Relaxed surfaces of CuPt (Fd-3m)

Miller indices refer to the conventional cell with roughly a = 7.6 Å. A slab's termination, or an adsorbate's site, needn't be the most stable one. Unless it was free, the lattice is the bulk crystal's, which may come from another functional.

A (111) slab (8 Cu and 8 Pt atoms), relaxed in r2SCAN with the first 8 atoms held:
16
Lattice="5.368 0 0 -2.684 4.6488 0 0 0 20.7944" pbc="T T F"
Pt 1.342 0.764 5.894
Cu 4.026 0.775 5.886
Pt -0.01 3.105 5.894
Pt 2.694 3.105 5.894
Cu 0 0 8.051
Cu 2.684 0 8.051
Cu -1.342 2.324 8.051
Pt 1.342 2.324 8.051
Pt 0.001 1.55 10.234
Pt 2.683 1.55 10.234
Cu -1.342 3.874 10.212
Pt 1.342 3.873 10.234
Cu 1.342 0.718 12.378
Pt 4.026 0.775 12.443
Cu -0.049 3.128 12.378
Cu 2.733 3.128 12.378

A (111) slab with H2O added as an adsorbate (24 Cu, 2 H, 1 O and 24 Pt atoms), relaxed in r2SCAN with the first 24 atoms held:
51
Lattice="0 9.2976 0 -8.0519 4.6488 0 0 0 20.7944" pbc="T T F"
Cu -1.342 0.775 5.886
Pt -5.378 3.105 5.894
Pt -2.674 3.105 5.894
Pt -0.01 3.105 5.894
Pt -6.71 5.412 5.894
Cu -4.026 5.424 5.886
Pt -1.342 5.412 5.894
Pt -5.358 7.754 5.894
Pt -2.694 7.754 5.894
Cu -6.71 10.072 5.886
Pt -4.026 10.061 5.894
Pt -8.042 12.402 5.894
Cu 0 0 8.051
Pt -4.026 2.324 8.051
Cu -1.342 2.324 8.051
Cu -5.368 4.649 8.051
Cu -2.684 4.649 8.051
Cu 0 4.649 8.051
Pt -6.71 6.973 8.051
Cu -4.026 6.973 8.051
Pt -1.342 6.973 8.051
Cu -5.368 9.298 8.051
Cu -2.684 9.298 8.051
Cu -6.71 11.622 8.051
Cu -6.71 3.875 10.196
Pt -4.026 3.879 10.234
Cu -1.342 3.875 10.196
Pt -8.051 6.201 10.225
Pt -5.363 6.197 10.24
Pt -2.689 6.197 10.24
Pt -0.001 6.201 10.225
Pt -6.713 8.521 10.227
Cu -4.026 8.523 10.204
Pt -1.339 8.521 10.227
Pt -5.366 10.846 10.223
Pt -2.686 10.846 10.223
Pt -1.344 0.778 12.431
Cu -2.617 3.119 12.351
Cu -0.043 3.125 12.371
Cu -6.726 5.356 12.357
Cu -1.326 5.356 12.357
Cu -5.319 7.795 12.361
Cu -2.732 7.795 12.361
Cu -4.026 10.031 12.371
Pt -6.708 10.075 12.431
Cu -8.009 12.422 12.371
Cu -5.435 12.417 12.351
Pt -4.026 5.426 12.474
O -4.026 5.276 14.863
H -4.793 4.703 14.994
H -3.259 4.703 14.994

A (111) slab with H2O added as an adsorbate (24 Cu, 2 H, 1 O and 24 Pt atoms), relaxed in r2SCAN with the first 24 atoms held:
51
Lattice="0 9.2976 0 -8.0519 4.6488 0 0 0 20.7944" pbc="T T F"
Cu -1.342 0.775 5.886
Pt -5.378 3.105 5.894
Pt -2.674 3.105 5.894
Pt -0.01 3.105 5.894
Pt -6.71 5.412 5.894
Cu -4.026 5.424 5.886
Pt -1.342 5.412 5.894
Pt -5.358 7.754 5.894
Pt -2.694 7.754 5.894
Cu -6.71 10.072 5.886
Pt -4.026 10.061 5.894
Pt -8.042 12.402 5.894
Cu 0 0 8.051
Pt -4.026 2.324 8.051
Cu -1.342 2.324 8.051
Cu -5.368 4.649 8.051
Cu -2.684 4.649 8.051
Cu 0 4.649 8.051
Pt -6.71 6.973 8.051
Cu -4.026 6.973 8.051
Pt -1.342 6.973 8.051
Cu -5.368 9.298 8.051
Cu -2.684 9.298 8.051
Cu -6.71 11.622 8.051
Pt -2.687 1.553 10.245
Pt -0.006 1.55 10.228
Pt -4.025 3.869 10.245
Pt -5.376 6.191 10.218
Pt -2.686 6.193 10.227
Pt -0.003 6.196 10.223
Pt -6.713 8.521 10.223
Cu -4.031 8.513 10.191
Pt -1.353 8.519 10.218
Pt -5.367 10.847 10.232
Cu -6.721 13.171 10.192
Cu -1.356 3.866 10.256
Cu -4.042 9.958 12.336
Cu -5.475 12.439 12.337
Cu -0.033 3.112 12.367
Cu -6.722 5.372 12.376
Cu -1.348 5.389 12.367
Pt -4.052 5.454 12.43
Cu -5.344 7.765 12.373
Cu -2.734 7.763 12.376
Pt -1.328 10.035 12.43
Pt -6.726 10.063 12.431
Cu -8.025 12.409 12.373
Cu -2.662 3.111 12.462
O -3.031 2.902 14.599
H -3.139 1.957 14.775
H -3.896 3.301 14.77

A (111) slab with H2O added as an adsorbate (24 Cu, 2 H, 1 O and 24 Pt atoms), relaxed in r2SCAN with the first 24 atoms held:
51
Lattice="0 9.2976 0 -8.0519 4.6488 0 0 0 20.7944" pbc="T T F"
Pt -1.342 0.775 5.841
Pt -4.026 5.424 5.841
Pt -6.71 10.072 5.841
Cu -5.415 3.126 5.904
Cu -2.637 3.126 5.904
Cu -0.047 3.126 5.904
Cu -6.71 5.369 5.904
Cu -1.342 5.369 5.904
Cu -5.321 7.775 5.904
Cu -2.731 7.775 5.904
Cu -4.026 10.018 5.904
Cu -8.005 12.424 5.904
Pt -2.684 1.55 8.051
Pt 0 1.55 8.051
Cu -6.71 3.874 8.051
Pt -4.026 3.874 8.051
Cu -1.342 3.874 8.051
Pt -5.368 6.198 8.051
Pt -2.684 6.198 8.051
Pt 0 6.198 8.051
Pt -6.71 8.523 8.051
Cu -4.026 8.523 8.051
Pt -1.342 8.523 8.051
Pt -5.368 10.847 8.051
Cu -0.022 0.012 10.249
Pt -4.025 2.324 10.22
Cu -5.369 4.648 10.224
Cu -2.682 4.649 10.226
Cu -0.002 4.65 10.225
Pt -6.712 6.972 10.222
Cu -4.027 6.974 10.225
Pt -1.342 6.975 10.222
Cu -5.367 9.296 10.226
Cu -6.709 11.623 10.224
Cu -1.342 2.299 10.251
Cu -2.663 9.31 10.25
Pt -5.377 3.104 12.381
Pt -2.681 3.113 12.378
Pt -0.004 3.115 12.38
Pt -6.7 5.413 12.379
Cu -4.027 5.423 12.391
Pt -1.341 5.414 12.383
Pt -2.699 7.743 12.379
Pt -5.36 7.752 12.384
Cu -6.71 10.072 12.392
Pt -4.037 10.063 12.377
Pt -8.037 12.392 12.379
Cu -1.352 10.077 12.515
O -1.252 10.01 14.778
H -0.41 1.156 14.943
H -1.073 9.072 14.924

A (111) slab with NH3 added as an adsorbate (24 Cu, 3 H, 1 N and 24 Pt atoms), relaxed in r2SCAN with the first 24 atoms held:
52
Lattice="0 9.2976 0 -8.0519 4.6488 0 0 0 20.7944" pbc="T T F"
Cu -1.342 0.775 5.886
Pt -5.378 3.105 5.894
Pt -2.674 3.105 5.894
Pt -0.01 3.105 5.894
Pt -6.71 5.412 5.894
Cu -4.026 5.424 5.886
Pt -1.342 5.412 5.894
Pt -5.358 7.754 5.894
Pt -2.694 7.754 5.894
Cu -6.71 10.072 5.886
Pt -4.026 10.061 5.894
Pt -8.042 12.402 5.894
Cu 0 0 8.051
Pt -4.026 2.324 8.051
Cu -1.342 2.324 8.051
Cu -5.368 4.649 8.051
Cu -2.684 4.649 8.051
Cu 0 4.649 8.051
Pt -6.71 6.973 8.051
Cu -4.026 6.973 8.051
Pt -1.342 6.973 8.051
Cu -5.368 9.298 8.051
Cu -2.684 9.298 8.051
Cu -6.71 11.622 8.051
Pt -2.677 1.546 10.247
Pt -0.007 1.546 10.246
Cu -6.71 3.874 10.197
Pt -4.028 3.872 10.225
Cu -1.342 3.874 10.197
Pt -5.369 6.201 10.225
Pt -2.682 6.198 10.225
Pt -0.003 6.198 10.225
Pt -6.708 8.521 10.225
Cu -4.026 8.523 10.197
Pt -1.342 8.531 10.246
Pt -5.367 10.85 10.225
Cu -5.402 3.119 12.373
Cu -2.634 3.155 12.352
Cu -0.05 3.155 12.352
Cu -6.687 5.353 12.351
Pt -4.026 5.424 12.434
Cu -1.342 5.384 12.373
Cu -5.334 7.768 12.373
Cu -2.757 7.764 12.352
Cu -4.049 10.002 12.352
Pt -6.71 10.072 12.434
Cu -7.979 12.412 12.351
Pt -1.343 0.775 12.518
N -1.339 0.773 14.701
H -0.514 1.248 15.047
H -1.338 9.119 15.047
H -2.161 1.248 15.052

A (111) slab with NH3 added as an adsorbate (24 Cu, 3 H, 1 N and 24 Pt atoms), relaxed in r2SCAN with the first 24 atoms held:
52
Lattice="0 9.2976 0 -8.0519 4.6488 0 0 0 20.7944" pbc="T T F"
Pt -1.342 0.775 5.841
Pt -4.026 5.424 5.841
Pt -6.71 10.072 5.841
Cu -5.415 3.126 5.904
Cu -2.637 3.126 5.904
Cu -0.047 3.126 5.904
Cu -6.71 5.369 5.904
Cu -1.342 5.369 5.904
Cu -5.321 7.775 5.904
Cu -2.731 7.775 5.904
Cu -4.026 10.018 5.904
Cu -8.005 12.424 5.904
Pt -2.684 1.55 8.051
Pt 0 1.55 8.051
Cu -6.71 3.874 8.051
Pt -4.026 3.874 8.051
Cu -1.342 3.874 8.051
Pt -5.368 6.198 8.051
Pt -2.684 6.198 8.051
Pt 0 6.198 8.051
Pt -6.71 8.523 8.051
Cu -4.026 8.523 8.051
Pt -1.342 8.523 8.051
Pt -5.368 10.847 8.051
Pt -4.024 2.329 10.221
Cu -1.337 2.328 10.228
Cu -5.385 4.649 10.249
Cu -8.036 4.65 10.25
Cu -2.685 4.653 10.221
Pt -6.709 6.92 10.244
Cu -4.031 6.977 10.228
Pt -1.345 6.978 10.22
Cu -8.042 9.297 10.223
Cu -5.377 9.296 10.224
Cu -2.683 9.302 10.222
Cu -6.71 11.623 10.224
Cu -1.355 0.793 12.362
Pt -2.676 3.123 12.381
Pt -0.015 3.148 12.385
Cu -4.013 5.442 12.36
Pt -1.349 5.433 12.379
Pt -5.353 7.796 12.388
Pt -2.692 7.772 12.381
Cu -6.709 10.088 12.389
Pt -4.019 10.082 12.381
Pt -8.038 12.399 12.38
Pt -5.382 12.399 12.383
Pt -6.71 5.47 12.49
N -6.709 5.272 14.679
H -7.512 4.742 14.994
H -5.865 4.8 14.981
H -6.738 6.205 15.074
